Relaxed surfaces of HfGeSi (Cmcm)

Miller indices refer to the conventional cell with roughly a = 3.8 Å, b = 14.7 Å, c = 3.7 Å. A slab's termination, or an adsorbate's site, needn't be the most stable one. Unless it was free, the lattice is the bulk crystal's, which may come from another functional.

A (021) slab (10 Ge, 10 Hf and 10 Si atoms), relaxed in r2SCAN:
30
Lattice="3.7316 0 0 1.8658 8.2545 0 0 0 30.5797" pbc="T T F"
Si 3.732 5.734 7.584
Ge 3.732 1.98 7.678
Hf 1.866 7.479 8.625
Hf 1.866 4.062 8.841
Ge 1.866 1.272 9.303
Si 3.732 5.94 9.897
Si 3.732 3.717 10.773
Ge 3.732 0.394 11.128
Hf 1.866 5.841 11.858
Hf 1.866 2.304 12.158
Ge 3.732 7.812 12.775
Si 3.732 4.321 13.128
Si 3.732 2.148 14.126
Ge 1.866 6.984 14.466
Hf 1.866 4.213 15.137
Hf 1.866 0.666 15.443
Ge 3.732 6.149 16.113
Si 3.732 2.731 16.453
Si 3.732 0.558 17.451
Ge 1.866 5.321 17.805
Hf 1.866 2.575 18.422
Hf 3.732 7.292 18.722
Ge 3.732 4.484 19.452
Si 3.732 1.162 19.806
Si 1.866 7.193 20.682
Ge 1.866 3.606 21.277
Hf 1.866 0.816 21.739
Hf 3.732 5.654 21.955
Ge 3.732 2.899 22.901
Si 1.866 7.399 22.996

A (131) slab (10 Ge, 10 Hf and 10 Si atoms), relaxed in r2SCAN:
30
Lattice="5.2573 0 0 1.2844 8.3647 0 0 0 24.7112" pbc="T T F"
Si 3.32 6.122 7.338
Ge 3.345 1.045 7.536
Ge 0.688 1.074 7.514
Hf 4.568 3.627 7.789
Si 1.934 4.297 7.767
Hf 5.936 6.821 7.959
Si 5.967 4.94 9.831
Hf 2.027 2.412 9.895
Ge 2.002 8.243 9.948
Ge 4.623 8.237 9.961
Hf 3.305 5.651 10.154
Si 4.65 3.005 10.302
Hf 4.678 1.145 12.225
Si 3.33 3.778 12.158
Ge 2.017 6.965 12.344
Ge 4.645 6.978 12.367
Hf 0.699 4.433 12.486
Si 2.048 1.8 12.553
Si 0.727 2.573 14.409
Hf 3.356 8.292 14.558
Ge 2.039 5.706 14.75
Hf 3.35 3.166 14.816
Ge 4.659 5.7 14.764
Si 4.668 0.638 14.88
Hf 5.983 7.121 16.753
Si 3.443 1.282 16.945
Hf 0.809 1.951 16.922
Ge 2.032 4.533 17.175
Ge 4.689 4.504 17.197
Si 3.341 7.82 17.373

A (001) slab (8 Ge, 8 Hf and 8 Si atoms), relaxed in r2SCAN:
24
Lattice="3.7316 0 0 1.8658 7.3771 0 0 0 27.9616" pbc="T T F"
Ge 1.866 3.66 7.419
Si 3.732 6.864 7.449
Hf 3.732 1.472 7.67
Ge 3.732 3.719 9.214
Hf 1.866 5.898 9.291
Si 1.866 0.776 9.42
Hf 3.732 1.522 11.229
Ge 1.866 3.702 11.169
Si 3.732 6.588 11.203
Ge 3.732 3.699 13.027
Si 1.866 0.755 13.054
Hf 1.866 5.87 13.057
Hf 3.732 1.508 14.905
Ge 1.866 3.678 14.934
Si 3.732 6.622 14.907
Hf 1.866 5.855 16.732
Si 1.866 0.789 16.759
Ge 3.732 3.675 16.792
Si 3.732 6.601 18.542
Hf 3.732 1.479 18.67
Ge 1.866 3.658 18.747
Hf 1.866 5.905 20.292
Si 1.866 0.513 20.512
Ge 3.732 3.717 20.543

A (041) slab (10 Ge, 10 Hf and 10 Si atoms), relaxed in r2SCAN:
30
Lattice="3.7316 0 0 1.8658 10.4537 0 0 0 27.8438" pbc="T T F"
Si 3.732 4.224 7.653
Ge 3.732 10.108 8.103
Hf 1.866 2.359 8.431
Ge 1.866 8.514 9.004
Hf 1.866 5.594 9.188
Si 3.732 1.271 9.975
Si 3.732 3.741 9.958
Ge 3.732 7.247 10.581
Hf 3.732 10.005 10.944
Hf 1.866 2.998 11.746
Ge 1.866 5.897 11.941
Si 3.732 1.137 12.441
Si 1.866 9.181 12.716
Ge 3.732 4.557 13.275
Hf 3.732 7.383 13.55
Hf 1.866 0.363 14.294
Ge 1.866 3.189 14.569
Si 1.866 9.019 15.128
Si 1.866 6.61 15.403
Ge 3.732 1.85 15.903
Hf 3.732 4.748 16.097
Hf 3.732 8.195 16.9
Ge 1.866 0.499 17.262
Si 1.866 4.005 17.885
Si 1.866 6.476 17.868
Hf 3.732 2.153 18.656
Ge 1.866 9.686 18.84
Hf 3.732 5.387 19.412
Ge 3.732 8.092 19.741
Si 1.866 3.522 20.191
